Relaxed surfaces of RbBaYWO6 (F-43m)

Miller indices refer to the conventional cell with roughly a = 8.4 Å. A slab's termination, or an adsorbate's site, needn't be the most stable one. Unless it was free, the lattice is the bulk crystal's, which may come from another functional.

A (100) slab (3 Ba, 18 O, 3 Rb, 3 W and 3 Y atoms), relaxed in r2SCAN with the first 10 atoms held:
30
Lattice="5.9224 0 0 0 5.9224 0 0 0 26.5335" pbc="T T F"
O 2.961 2.961 12.138
Rb 2.961 0 12.302
Ba 0 2.961 12.302
O 0 0 12.466
W 0 0 14.396
O 1.365 1.365 14.396
O 4.558 1.365 14.396
Y 2.961 2.961 14.396
O 1.365 4.558 14.396
O 4.558 4.558 14.396
Rb 0 2.961 7.905
O 0 0 7.969
Ba 2.961 0 8.241
O 2.961 2.961 8.27
Y 0 0 10.038
W 2.961 2.961 10.117
O 1.604 1.594 10.215
O 4.318 1.594 10.215
O 1.604 4.329 10.215
O 4.318 4.329 10.215
Ba 2.961 0 16.449
O 0 0 16.471
Rb 0 2.961 16.517
O 2.961 2.961 16.64
W 2.961 2.961 18.438
Y 0 0 18.607
O 1.648 1.618 18.691
O 4.275 1.618 18.691
O 1.648 4.304 18.691
O 4.275 4.304 18.691

A (100) slab (6 Ba, 36 O, 6 Rb, 6 W and 6 Y atoms), relaxed in r2SCAN:
60
Lattice="8.3756 0 0 0 8.3756 0 0 0 28.4633" pbc="T T F"
Rb 2.094 6.282 7.975
O 0.249 0.094 8.167
O 3.939 4.094 8.167
Ba 2.094 2.094 8.38
W 4.219 4.2 9.95
W 8.344 8.363 9.95
O 2.108 0.012 9.971
O 0.065 1.987 10.042
O 4.123 2.2 10.042
O 2.08 4.176 9.971
O 4.09 6.107 10.03
O 0.098 6.457 10.03
O 6.499 0.058 10.065
O 6.065 4.13 10.065
Y 8.293 4.216 10.19
Y 4.271 8.348 10.19
O 0.128 0.004 11.951
O 4.06 4.184 11.951
Rb 2.094 2.094 12.145
Ba 6.282 2.094 12.134
Ba 2.094 6.282 12.056
Rb 6.282 6.282 12.133
O 8.307 4.204 12.298
O 4.257 8.36 12.298
Y 0.04 0 14.232
O 2.316 0 14.232
W 4.217 0 14.232
O 6.152 0 14.232
O 4.224 1.918 14.218
O 8.34 2.27 14.218
O 1.872 4.188 14.232
Y 4.148 4.188 14.232
O 6.412 4.188 14.232
W 8.347 4.188 14.232
O 8.34 6.105 14.245
O 4.224 6.458 14.245
O 4.257 0.016 16.166
O 8.307 4.172 16.166
Rb 6.282 2.094 16.33
Rb 2.094 6.282 16.318
Ba 6.282 6.282 16.33
Ba 2.094 2.094 16.407
O 4.06 4.192 16.512
O 0.128 8.372 16.512
Y 4.271 0.028 18.274
Y 8.293 4.16 18.274
O 0.098 1.919 18.434
O 4.09 2.269 18.434
O 6.065 4.245 18.399
O 4.123 6.175 18.422
O 0.065 6.388 18.422
O 6.499 8.318 18.399
W 8.344 0.013 18.514
O 2.08 4.2 18.492
W 4.219 4.175 18.514
O 2.108 8.364 18.492
Ba 2.094 6.282 20.083
O 3.939 4.282 20.297
O 0.249 8.281 20.297
Rb 2.094 2.094 20.488

A (110) slab (4 Ba, 24 O, 4 Rb, 4 W and 4 Y atoms), relaxed in r2SCAN:
40
Lattice="5.9224 0 0 0 8.3756 0 0 0 27.5128" pbc="T T F"
O 1.562 8.312 8.062
O 4.36 8.312 8.062
Rb 0 1.987 9.124
W 2.961 0.048 9.158
O 2.961 1.982 9.318
O 2.961 6.356 9.281
Ba 0 6.638 9.352
Y 2.961 4.228 9.53
O 1.331 4.167 10.807
O 4.591 4.167 10.807
O 1.591 8.371 10.755
O 4.332 8.371 10.755
Ba 2.961 1.968 12.193
O 0 6.092 12.246
Y 0 0.003 12.256
O 0 2.264 12.251
W 0 4.181 12.289
Rb 2.961 6.325 12.258
O 1.383 4.179 13.558
O 4.539 4.179 13.558
O 1.578 8.367 13.955
O 4.345 8.367 13.955
W 2.961 8.369 15.223
O 2.961 1.904 15.267
Rb 0 2.137 15.255
Y 2.961 4.19 15.257
Ba 0 6.156 15.32
O 2.961 6.451 15.262
O 1.63 8.355 16.706
O 4.292 8.355 16.706
O 1.37 4.183 16.758
O 4.552 4.183 16.758
Y 0 0.04 17.983
O 0 2.168 18.232
Ba 2.961 2.45 18.161
O 0 6.17 18.195
W 0 4.236 18.355
Rb 2.961 6.175 18.389
O 1.399 4.124 19.45
O 4.524 4.124 19.45

A (210) slab (6 Ba, 36 O, 6 Rb, 6 W and 6 Y atoms), relaxed in r2SCAN with the first 29 atoms held:
60
Lattice="8.3756 0 0 -4.1878 9.3642 0 0 0 27.8533" pbc="T T F"
Y 0 1.873 11.549
O 2.258 1.873 11.549
W 4.188 1.873 11.549
O 6.118 1.873 11.549
O 0 6.482 11.696
O 4.188 3.599 12.412
Rb -2.094 8.428 12.485
Ba 2.094 8.428 12.485
O 0 3.892 12.559
O 4.188 1.01 13.275
O -1.93 5.618 13.422
W 0 5.618 13.422
O 1.93 5.618 13.422
Y 4.188 5.618 13.422
O 0 0.863 13.568
O 0 7.345 14.285
Ba 2.094 2.809 14.358
Rb 6.282 2.809 14.358
O 4.188 7.638 14.432
O 0 4.755 15.148
W 0 0 15.295
O 1.93 0 15.295
Y 4.188 0 15.295
O 6.446 0 15.295
O 4.188 4.609 15.441
O 0 1.726 16.158
Ba -2.094 6.555 16.231
Rb 2.094 6.555 16.231
O 4.188 2.02 16.304
O 4.263 8.546 8.111
Rb 6.377 1.048 8.688
Ba 1.807 1.009 8.943
O 4.275 5.818 8.904
O 0.088 2.677 9.553
O -2.131 7.485 9.632
W 4.13 7.485 9.565
O 2.199 7.515 9.668
O 4.188 2.587 9.841
Y -0.031 7.545 9.876
Rb 2.141 4.607 10.384
Ba 5.994 4.642 10.49
O 4.212 0.07 10.708
O 4.218 9.175 10.69
O 4.205 6.601 11.452
Y -0.005 3.825 17.035
O 2.245 3.693 17.148
O 6.195 3.736 17.148
O 4.176 8.555 17.122
W 4.156 3.727 17.225
O 0.005 8.616 17.488
Ba 6.12 1.018 17.931
O 4.224 5.523 17.954
Rb 2.158 1.025 18.236
O 0.059 5.679 18.353
O 4.31 2.813 18.778
O -1.953 7.537 18.828
Y 4.151 7.335 18.87
W -0.002 7.389 18.984
O 1.947 7.751 18.985
O -0.081 7.665 20.688

A (311) slab (5 Ba, 30 O, 5 Rb, 5 W and 5 Y atoms), relaxed in r2SCAN with the first 16 atoms held:
50
Lattice="5.9224 0 0 -2.9612 9.8212 0 0 0 28.5266" pbc="T T F"
Y 2.961 0.893 12.32
O 2.961 7.213 12.803
O 1.365 2.337 13.001
O 4.558 2.337 13.001
Ba 0 7.143 12.951
W 0 3.571 13.583
Rb 0 0 14.214
O -1.365 4.806 14.164
O 1.365 4.806 14.164
O 0 9.751 14.362
Y 2.961 6.25 14.845
O 0 2.748 15.328
Ba 2.961 2.679 15.477
O -1.365 7.694 15.526
O 1.365 7.694 15.526
W 0 8.928 16.108
O 2.961 1.954 7.279
W 2.961 2.955 8.688
O 1.471 3.936 8.82
O 4.456 3.929 8.824
Rb 0 8.959 8.929
O 2.961 8.986 9.418
Y 0 5.4 9.895
O 2.958 1.837 10.116
O -1.552 6.814 10.438
O 1.551 6.814 10.44
Ba -0.001 1.589 10.652
W 2.961 8.031 10.984
O -1.579 9.308 11.608
O 1.578 9.308 11.608
O 0 4.336 11.684
Rb 2.961 4.554 11.818
O 4.307 0.345 16.595
O 1.602 0.343 16.669
Rb 0.003 5.35 16.725
O 2.954 5.224 16.789
Y -0.06 1.732 17.405
O 0.05 8.099 17.846
O 4.186 3.128 17.868
O 1.444 3.315 18.057
Ba 3.059 8.211 18.307
W 2.922 4.386 18.656
O -1.367 5.377 19.178
O 1.867 5.852 19.237
O -0.183 1.025 19.366
Rb 2.798 0.797 19.509
Y -0.084 6.941 19.735
Ba -0.165 3.209 20.346
O 2.934 3.515 20.268
O -1.394 8.271 20.387
